Relaxed structures: Im-3m Mo(111) on P63mc ZnS(0001)A [4H polytype]

3 cells of Mo(111) on 4 of ZnS(0001)A, with [11-2] along [11-20]; the film is strained by −1.6% and −1.6% in the plane and +1.4% along its normal. The learned potential PET-MAD placed the film on the substrate, for up to three pairs of terminations. DFT then relaxed up to 6 Å on each side of the interface, with the rest of the substrate held and the rest of the film rigid, and the same atoms of each slab alone.

The interface (Mo39S32Zn32), relaxed in r2SCAN+rVV10:
103
Lattice="7.5918 0 0 -3.7959 6.5747 0 0 0 50.4" pbc="T T F"
S 3.794 2.159 7.614
S -1.864 5.505 7.617
S 1.863 5.505 7.616
Zn 3.795 0.009 8.493
Zn 2.279 3.515 8.549
Zn 5.309 3.516 8.547
Zn 3.794 6.139 8.548
S -0.002 0.02 10.813
S 3.795 0.003 10.839
S -1.886 3.282 10.812
S 1.881 3.282 10.812
Zn 1.915 1.089 11.597
Zn 5.675 1.089 11.597
Zn -0.002 4.406 11.597
Zn 3.793 4.387 11.609
S 1.898 1.096 13.929
S 5.694 1.096 13.929
S 0 4.383 13.929
S 3.796 4.383 13.929
Zn 0 0 14.709
Zn 3.796 0 14.709
Zn -1.898 3.287 14.709
Zn 1.898 3.287 14.709
S 0 0 17.032
S 3.796 0 17.032
S -1.898 3.287 17.032
S 1.898 3.287 17.032
Zn 0 2.192 17.811
Zn 3.796 2.192 17.811
Zn -1.898 5.479 17.811
Zn 1.898 5.479 17.811
S 0 2.192 20.142
S 3.796 2.192 20.142
S -1.898 5.479 20.142
S 1.898 5.479 20.142
Zn 0 0 20.921
Zn 3.796 0 20.921
Zn -1.898 3.287 20.921
Zn 1.898 3.287 20.921
S 0 0 23.244
S 3.796 0 23.244
S -1.898 3.287 23.244
S 1.898 3.287 23.244
Zn 1.898 1.096 24.023
Zn 5.694 1.096 24.023
Zn 0 4.383 24.023
Zn 3.796 4.383 24.023
S 3.831 4.319 26.302
S -0.046 4.465 26.342
S 5.707 1.037 26.376
S 1.856 1.113 26.386
Zn 5.715 3.242 27.075
Zn 1.859 3.377 27.067
Zn 3.8 6.455 27.13
Zn 3.762 0.067 27.231
S 1.998 3.473 29.308
S -1.654 3.188 29.415
Zn 0.327 1.965 29.494
S 3.768 6.26 29.488
S 3.833 0.194 29.609
Zn -1.733 5.396 30.246
Zn 1.165 5.105 30.905
Zn 4.522 2.985 31.227
S 1.286 1.557 31.645
Mo 3.447 0.709 32.056
Mo 3.577 5.459 32.067
Mo -0.402 3.097 32.222
Mo 2.326 3.261 32.943
Mo 5.965 0.884 32.979
Mo -1.612 5.256 33.013
Mo 0.947 5.292 33.844
Mo 0.951 0.905 33.912
Mo 4.73 3.091 33.9
Mo 3.468 0.917 34.809
Mo -0.314 3.122 34.795
Mo 3.492 5.325 34.817
Mo 6.011 0.917 35.707
Mo 2.203 3.109 35.693
Mo -1.582 5.312 35.755
Mo 4.744 3.112 36.639
Mo 0.951 5.304 36.631
Mo 0.944 0.936 36.662
Mo 3.476 0.921 37.558
Mo -0.32 3.113 37.558
Mo 3.476 5.304 37.558
Mo 6.007 0.92 38.519
Mo 2.211 3.112 38.519
Mo -1.585 5.303 38.519
Mo 0.947 0.921 39.419
Mo 4.743 3.112 39.419
Mo 0.947 5.304 39.419
Mo 3.478 0.919 40.332
Mo -0.318 3.11 40.332
Mo 3.478 5.302 40.332
Mo 6.009 0.92 41.331
Mo 2.213 3.112 41.331
Mo -1.583 5.303 41.331
Mo 0.947 0.921 42.097
Mo 4.743 3.112 42.097
Mo 0.947 5.304 42.097
Mo 3.479 0.919 42.821
Mo -0.317 3.11 42.821
Mo 3.479 5.302 42.821

The strained slab of Im-3m Mo(111) alone (Mo39), relaxed in r2SCAN+rVV10:
39
Lattice="7.5918 0 0 -3.7959 6.5747 0 0 0 24" pbc="T T F"
Mo 6.69 1.018 6.723
Mo 2.894 3.209 6.723
Mo -0.902 5.401 6.723
Mo 1.631 1.022 7.47
Mo 5.427 3.214 7.47
Mo 1.631 5.405 7.47
Mo 4.161 1.02 8.22
Mo 0.365 3.212 8.219
Mo 4.161 5.404 8.22
Mo 6.694 1.024 9.22
Mo 2.898 3.216 9.22
Mo -0.898 5.408 9.22
Mo 1.632 1.023 10.119
Mo 5.428 3.214 10.119
Mo 1.632 5.406 10.119
Mo 4.165 1.026 11.07
Mo 0.369 3.217 11.07
Mo 4.164 5.409 11.07
Mo 6.694 1.024 11.992
Mo 2.898 3.216 11.992
Mo -0.898 5.407 11.992
Mo 1.633 1.023 12.953
Mo 5.429 3.215 12.953
Mo 1.633 5.406 12.953
Mo 4.165 1.024 13.853
Mo 0.369 3.215 13.853
Mo 4.165 5.407 13.853
Mo 6.696 1.022 14.766
Mo 2.9 3.214 14.766
Mo -0.896 5.405 14.766
Mo 1.635 1.023 15.765
Mo 5.431 3.215 15.765
Mo 1.635 5.406 15.765
Mo 4.165 1.024 16.531
Mo 0.369 3.216 16.531
Mo 4.165 5.407 16.531
Mo 6.697 1.022 17.255
Mo 2.901 3.214 17.255
Mo -0.895 5.405 17.255

The interface (Mo39S32Zn32), relaxed in r2SCAN+rVV10:
103
Lattice="7.5918 0 0 -3.7959 6.5747 0 0 0 50.4" pbc="T T F"
S -1.9 3.336 7.624
S -3.764 6.56 7.623
S -0.039 6.561 7.625
Zn -1.901 5.486 8.511
Zn -0.384 1.977 8.553
Zn 4.178 1.977 8.554
Zn 1.894 5.923 8.555
S 0.001 2.197 10.825
S 3.793 2.196 10.825
S 1.897 5.48 10.826
S -1.899 5.483 10.866
Zn -1.899 3.304 11.617
Zn 1.897 3.291 11.603
Zn -3.784 6.572 11.618
Zn -0.013 6.571 11.618
S 0 0 13.941
S 3.796 0 13.941
S -1.898 3.287 13.941
S 1.898 3.287 13.941
Zn 1.898 1.096 14.72
Zn 5.694 1.096 14.72
Zn 0 4.383 14.72
Zn 3.796 4.383 14.72
S 1.898 1.096 17.051
S 5.694 1.096 17.051
S 0 4.383 17.051
S 3.796 4.383 17.051
Zn 0 0 17.831
Zn 3.796 0 17.831
Zn -1.898 3.287 17.831
Zn 1.898 3.287 17.831
S 0 0 20.154
S 3.796 0 20.154
S -1.898 3.287 20.154
S 1.898 3.287 20.154
Zn 0 2.192 20.933
Zn 3.796 2.192 20.933
Zn -1.898 5.479 20.933
Zn 1.898 5.479 20.933
S 0 2.192 23.264
S 3.796 2.192 23.264
S -1.898 5.479 23.264
S 1.898 5.479 23.264
Zn 0 0 24.043
Zn 3.796 0 24.043
Zn -1.898 3.287 24.043
Zn 1.898 3.287 24.043
S 3.909 0.041 26.328
S 0.043 0.019 26.361
S 1.829 3.318 26.377
S 5.663 3.272 26.388
Zn 2.001 1.071 27.082
Zn 3.763 4.408 27.09
Zn -0.111 4.482 27.136
Zn 5.78 1.096 27.26
S 2.022 0.946 29.329
S 3.588 4.268 29.443
Zn 1.536 3.153 29.464
S -0.245 4.622 29.489
S 5.868 1.031 29.619
Zn 5.561 3.258 30.263
Zn 3.868 0.918 30.925
Zn 4.143 5.65 31.215
S 0.741 2.574 31.645
Mo 6.512 1.139 32.068
Mo -0.836 5.23 32.078
Mo 2.913 3.28 32.217
Mo 1.691 0.834 32.951
Mo 5.385 3.246 33.02
Mo 1.602 5.442 32.983
Mo 4.138 1.011 33.85
Mo 0.332 3.197 33.906
Mo 4.135 5.407 33.9
Mo 6.679 1.016 34.812
Mo 2.886 3.19 34.799
Mo -0.904 5.368 34.82
Mo 1.619 1.016 35.695
Mo 1.609 5.389 35.709
Mo 5.418 3.197 35.76
Mo 4.146 1.004 36.636
Mo 4.146 5.39 36.641
Mo 0.365 3.194 36.663
Mo 6.678 1.008 37.561
Mo 2.882 3.199 37.561
Mo -0.914 5.391 37.561
Mo 1.618 1.007 38.523
Mo 5.414 3.198 38.523
Mo 1.618 5.39 38.523
Mo 4.149 1.007 39.423
Mo 0.353 3.199 39.423
Mo 4.149 5.39 39.423
Mo 6.681 1.005 40.335
Mo 2.885 3.197 40.335
Mo -0.911 5.388 40.335
Mo 1.62 1.006 41.334
Mo 5.416 3.198 41.334
Mo 1.62 5.39 41.334
Mo 4.15 1.007 42.1
Mo 0.354 3.199 42.1
Mo 4.15 5.39 42.1
Mo 6.681 1.005 42.824
Mo 2.885 3.197 42.824
Mo -0.91 5.388 42.824
